Relaxed structures: amorphous Ta50Y50 oxide

A learned potential made each cell by melting and quenching, and DFT then relaxed it at 0 K.

A cell of the glass, with its volume free (O68Ta17Y17), relaxed in r2SCAN+rVV10:
102
Lattice="11.0335 0 0 0 11.0335 0 0 0 11.0335" pbc="T T T"
O 9.744 4.721 0.002
O 7.365 10.821 0.07
Y 4.924 2.522 0.204
O 2.523 2.558 0.152
Ta 9.207 0.075 0.296
Y 1.349 5.943 0.327
Ta 7.527 8.614 0.335
O 3.666 5.039 0.4
O 9.383 9.211 0.56
O 9.162 2.033 0.801
O 7.155 4.124 0.789
Y 4.449 10.125 0.818
O 5.345 6.602 1.535
Y 1.107 10.413 1.501
O 2.971 0.52 1.719
O 6.237 9.291 1.698
O 5.659 0.879 1.815
Y 8.583 5.711 1.758
O 10.667 6.302 2.13
O 9.572 0.029 2.247
O 0.545 1.55 2.16
O 1.66 4.099 2.221
Ta 2.396 2.214 2.301
O 4.151 3.04 2.281
O 8.024 7.762 2.255
O 3.012 8.994 2.257
O 2.128 6.476 2.411
Y 3.916 5.153 2.635
O 10.08 3.886 2.747
Ta 9.72 2.059 2.802
O 0.414 8.949 2.983
O 7.828 2.178 3.301
Ta 0.576 5.21 3.342
Y 5.901 7.894 3.287
Ta 6.238 0.642 3.56
Ta 2.033 8.105 3.613
Y 9.308 9.092 3.607
O 8.308 5.431 4.034
O 2.293 1.823 4.185
O 5.55 5.532 4.156
O 5.275 10.148 4.185
O 3.853 7.465 4.397
O 7.891 10.888 4.395
O 10.255 1.572 4.567
O 5.455 1.991 4.566
O 1.156 6.576 4.687
Y 6.971 3.755 4.803
O 3.008 4.671 4.771
O 0.229 4.281 5.006
O 7.3 7.994 4.964
O 2.09 9.381 5.072
O 9.864 7.553 5.323
Y 1.094 0.314 5.41
O 10.243 10.144 5.377
Ta 8.291 6.554 5.599
Ta 4.34 5.884 5.73
Ta 8.907 0.742 5.847
Y 3.664 2.542 5.818
Y 4.119 9.248 5.943
O 7.815 2.169 6.338
O 3.146 0.393 6.423
O 5.016 4.213 6.411
Ta 1.284 5.128 6.38
O 7.422 5.064 6.497
O 5.218 7.334 6.621
O 2.776 6.297 6.822
O 10.625 1.009 7.067
O 8.312 10.525 7.142
O 2.034 3.524 7.21
Y 9.836 8.932 7.168
O 10.962 5.812 7.404
O 5.113 1.609 7.621
O 8.455 7.223 7.575
O 5.425 10.001 7.782
O 3.056 9.288 8.084
Y 6.238 3.806 8.186
Ta 3.973 0.253 8.252
Y 6.418 7.857 8.387
O 0.434 9.783 8.438
O 2.153 1.057 8.776
Y 7.055 0.231 8.871
Ta 0.104 0.843 8.916
O 8.309 4.241 8.937
Y 9.62 5.995 9.172
O 4.138 3.371 9.254
O 5.656 5.822 9.278
O 9.182 0.845 9.427
O 0.243 2.612 9.381
Ta 2.241 3.164 9.395
Ta 1.806 8.658 9.374
O 7.81 9.155 9.399
O 1.52 4.836 9.594
O 6.807 2.346 9.883
O 0.375 7.42 9.888
O 4.648 0.46 10.067
O 3.002 7.253 10.233
O 5.515 8.327 10.471
Ta 8.368 3.385 10.643
O 0.074 0.096 10.759
Ta 4.692 6.482 10.756
O 7.982 6.863 10.76
O 2.276 9.732 10.758

A cell of the glass, with its volume free (O68Ta17Y17), relaxed in r2SCAN+rVV10:
102
Lattice="11.0163 0 0 0 11.0163 0 0 0 11.0163" pbc="T T T"
O 1.615 2.171 0.021
O 9.968 4.078 0.033
O 9.249 6.562 0.029
O 4.698 3.406 0.08
O 4.317 6.482 0.075
Ta 1.905 0.254 0.239
O 8.984 1.81 0.375
Ta 0.068 5.737 0.428
O 3.706 0.989 0.853
O 6.306 0.822 1.086
O 0.417 7.374 1.193
O 6.846 7.601 1.245
O 0.333 0.402 1.254
Y 10.853 2.515 1.427
Y 2.975 3.251 1.444
O 1.134 4.541 1.354
O 1.873 9.485 1.448
O 8.292 10.147 1.923
Y 10.64 9.415 1.977
Y 4.866 6.596 2.183
O 6.025 4.704 2.39
O 2.661 7.079 2.449
O 4.408 8.994 2.361
Y 4.902 0.258 2.748
Ta 7.453 8.594 2.809
O 3.576 4.761 2.923
O 4.089 2.3 3.125
O 9.101 7.896 3.114
O 1.327 2.715 3.21
O 9.681 2.9 3.447
Ta 2.686 8.959 3.357
O 2.752 10.874 3.433
Y 8.359 0.977 3.462
O 10.349 0.049 3.589
O 6.57 2.138 3.673
Ta 5.44 3.63 3.792
O 0.456 5.449 3.774
O 6.471 7.338 3.84
Ta 2.364 5.786 4.003
O 0.56 8.918 3.952
O 6.698 10.048 4.027
Ta 0.085 3.489 4.556
Y 2.659 1.585 4.781
O 4.395 6.024 4.825
O 2.296 7.466 4.819
O 6.812 4.628 4.884
O 4.037 9.073 4.85
Y 10.211 7.009 4.96
O 4.799 0.621 5.201
O 2.04 4.244 5.279
Ta 10.793 10.34 5.305
O 9.056 0.691 5.578
O 4.444 3.341 5.621
Ta 6.103 6.341 5.555
O 0.456 1.958 5.654
Ta 5.46 9.914 5.697
O 9.531 9.021 5.791
O 10.162 4.563 5.914
O 8.21 6.611 6.046
O 1.545 10.213 6.002
O 6.001 8.133 6.438
O 0.565 7.034 6.61
Y 8.085 4.337 6.665
O 6.899 10.661 6.924
O 2.828 1.919 7.024
Y 2.419 8.196 6.959
O 7.346 2.267 7.051
Ta 2.997 4.021 7.059
Y 5.121 1.759 7.199
O 6.135 5.498 7.257
O 4.303 10.158 7.31
Ta 8.507 0.736 7.363
O 10.526 10.874 7.403
O 3.112 5.882 7.454
Y 7.957 8.344 7.528
Y 0.864 1.639 7.952
O 1.291 3.835 7.96
Y 10.98 5.668 8.056
O 4.387 3.669 8.316
O 9.826 7.861 8.521
O 9.506 1.974 8.614
O 9.033 4.546 8.636
O 8.615 10.29 8.72
O 4.026 7.983 8.819
O 1.309 8.585 8.943
Y 4.789 5.82 8.998
Ta 10.667 9.504 9.004
O 4.533 0.846 9.233
Ta 4.591 9.769 9.18
O 6.961 7.067 9.28
O 1.007 0.077 9.561
O 6.983 1.955 9.749
Ta 8.603 3.168 9.988
O 1.126 6.026 9.966
O 6.247 9.753 9.954
O 3.235 9.883 10.472
O 7.242 4.515 10.642
Ta 5.295 1.728 10.757
O 10.025 9.606 10.757
Y 8.037 10.868 10.836
Ta 7.469 6.366 10.876
Y 2.467 7.811 10.96

A cell of the glass, with its volume free (O68Ta17Y17), relaxed in r2SCAN+rVV10:
102
Lattice="11.1893 0 0 0 11.1893 0 0 0 11.1893" pbc="T T T"
Ta 8.016 8 0.123
O 0.943 1.13 0.306
O 9.941 2.949 0.605
O 5.432 2.99 0.587
O 7.537 4.434 0.633
O 2.29 4.722 0.705
O 6.513 0.374 0.921
O 4.854 5.912 0.905
Ta 9.495 4.894 0.972
O 8.655 9.592 1.027
Y 10.564 11.023 1.068
Y 7.753 2.303 1.204
O 0.87 7.751 1.172
Y 1.021 3.034 1.254
O 8.739 6.7 1.316
Ta 4.626 1.409 1.412
Ta 3.197 5.793 1.842
O 3.402 7.991 1.846
O 6 8.756 1.901
O 11.103 4.995 1.981
O 3.05 2.112 2.108
O 0.996 10.294 2.423
O 4.097 10.861 2.427
O 8.955 0.979 2.595
O 8.783 3.869 2.742
Ta 1.416 8.508 2.921
Y 7.462 10.467 2.861
O 5.951 1.663 3.113
O 0.374 2.026 3.119
Ta 4.587 9.086 3.101
O 3.734 4.702 3.195
O 2.011 6.549 3.344
Y 2.204 0.611 3.577
Ta 9.789 2.345 3.86
Y 11.144 5.844 4.014
O 0.143 8.164 4.148
O 2.765 9.309 4.158
O 8.749 9.403 4.16
O 4.555 7.517 4.376
O 5.784 9.72 4.424
O 9.253 6.62 4.513
Y 7.752 5.001 4.598
O 7.86 2.716 4.764
O 3.909 1.65 5.048
Ta 6.078 2.181 4.977
O 10.386 3.908 4.966
O 5.696 4.104 5.082
Y 3.362 5.791 5.077
O 6.997 7.274 5.07
O 9.93 1.124 5.165
Ta 8.72 8.164 5.529
O 1.537 10.994 5.49
O 6.802 0.567 5.827
O 1.183 5.348 5.79
Ta 5.571 8.253 5.946
O 1.403 2.394 6.286
Ta 2.374 9.425 6.307
O 2.279 7.57 6.457
Ta 3.379 2.421 6.691
O 7.729 5.265 6.695
O 4.192 9.574 6.679
O 9.511 10 6.667
Y 11.092 0.498 6.816
Ta 0.367 3.941 6.77
O 3.473 4.327 6.812
O 7.157 9.018 6.769
O 4.872 6.76 6.948
O 5.359 2.487 7.092
O 9.701 7.423 7.076
Ta 7.843 11.009 7.279
Y 5.814 4.727 7.411
O 8.876 1.275 7.69
O 9.93 3.881 7.698
O 1.29 9.931 7.808
O 3.205 1.421 8.254
Y 2.479 6.13 8.319
O 1.227 4.433 8.351
Y 8.967 5.765 8.418
Y 10.366 8.938 8.54
O 6.399 0.127 8.641
O 0.221 1.363 8.763
O 8.591 10.168 9.05
O 0.78 7.398 9.124
O 7.117 4.869 9.242
Y 5.172 1.983 9.375
Y 9.691 2.454 9.509
O 4.702 4.247 9.48
Y 1.896 0.268 9.801
O 9.097 7.653 9.879
O 7.271 1.966 10.101
O 3.082 7.008 10.237
O 9.868 4.968 10.332
Ta 7.459 11.102 10.332
O 2.939 9.53 10.538
O 0.283 9.738 10.459
Ta 1.545 8.237 10.644
O 6.6 9.326 10.561
O 6.531 6.837 10.705
Ta 5.987 4.885 10.817
O 9.114 0.684 10.916
O 3.98 0.894 10.903
Y 4.767 8.225 11.132

A cell of the glass, with its volume free (O68Ta17Y17), relaxed in r2SCAN+rVV10:
102
Lattice="11.1767 0 0 0 11.1767 0 0 0 11.1767" pbc="T T T"
O 1.771 0.285 0.025
O 4.064 4.731 0.057
O 2.047 9.021 0.084
O 9.756 2.451 0.257
O 10.301 10.954 0.35
O 4.727 10.267 0.383
O 4.17 1.971 0.593
O 10.464 5.876 0.701
Ta 3.382 0.326 0.942
Y 8.267 5.365 0.895
Ta 4.952 6.209 0.889
O 8.184 8.104 1.023
O 1.208 2.576 1.141
O 3.737 7.541 1.061
Ta 11.137 3.988 1.17
Y 1.575 7.218 1.516
O 10.974 8.605 1.524
O 7.76 0.865 1.583
Y 6.726 9.902 1.555
O 6.916 3.443 1.811
Y 3.066 3.533 1.879
O 1.374 4.982 1.999
O 6.501 5.981 2.059
O 9.516 3.93 2.29
Ta 9.409 8.28 2.53
O 4.209 5.326 2.571
O 3.099 0.635 2.718
Ta 8.317 2.29 2.814
O 9.008 6.548 3.042
O 10.175 1.593 3.11
O 8.266 9.692 3.136
O 5.346 9.352 3.249
Ta 5.851 4.468 3.281
O 4.634 3.024 3.515
O 1.655 7.776 3.585
O 7.849 1.096 4.218
O 7.565 3.61 4.182
O 10.267 8.675 4.413
O 1.277 3.025 4.649
Ta 11.083 1.691 4.73
Y 3.163 1.624 4.758
O 1.243 0.404 4.854
O 5.031 0.492 4.948
O 5.979 5.406 4.894
O 10.83 5.924 5.018
Ta 0.585 7.559 5.02
Ta 4.918 9.81 4.965
Y 8.509 5.67 5.063
Y 8.609 10.149 5.276
O 7.798 7.733 5.586
O 3.133 9.571 5.567
Y 6.531 2.181 5.705
O 10.026 2.952 5.864
O 2.144 6.525 5.978
O 10.21 0.344 6.079
O 6.494 9.972 6.097
O 4.522 2.956 6.192
O 4.888 7.939 6.221
Y 0.603 4.504 6.438
O 0.96 8.612 6.606
O 2.865 1 6.908
Y 4.834 5.163 6.866
Ta 2.972 8.021 6.935
O 7.84 1.055 7.045
O 6.871 3.974 7.134
O 9.155 5.579 7.115
Ta 6.743 8.173 7.088
Y 1.228 10.775 7.058
O 2.574 4.096 7.277
Ta 9.623 1.778 7.542
O 0.353 1.878 7.792
Ta 3.626 2.396 7.91
O 8.202 9.15 7.891
O 6.71 6.49 8.006
O 0.5 5.673 8.315
O 3.617 6.771 8.303
O 2.845 9.323 8.296
Ta 7.983 4.854 8.398
O 9.178 3.341 8.516
O 5.076 1.385 8.643
O 4.635 4.044 8.728
O 5.812 9.076 8.744
Y 6.78 11.108 8.679
O 0.558 10.625 9.147
O 9.511 0.77 9.176
Y 2.553 4.918 9.363
O 2.531 2.595 9.482
O 8.969 6.169 9.776
Ta 10.968 6.259 9.938
Y 7.922 8.186 9.958
O 10.6 8.213 9.999
Y 4.009 8.574 10.049
O 7.24 1.61 10.124
Y 0.579 1.785 10.086
O 7.158 4.549 10.24
Y 5.626 2.998 10.378
O 0.315 4.177 10.404
O 1.588 6.548 10.553
O 7.691 10.29 10.66
O 5.928 7.276 10.821
Ta 0.39 9.736 10.758
Ta 8.754 0.884 11.019
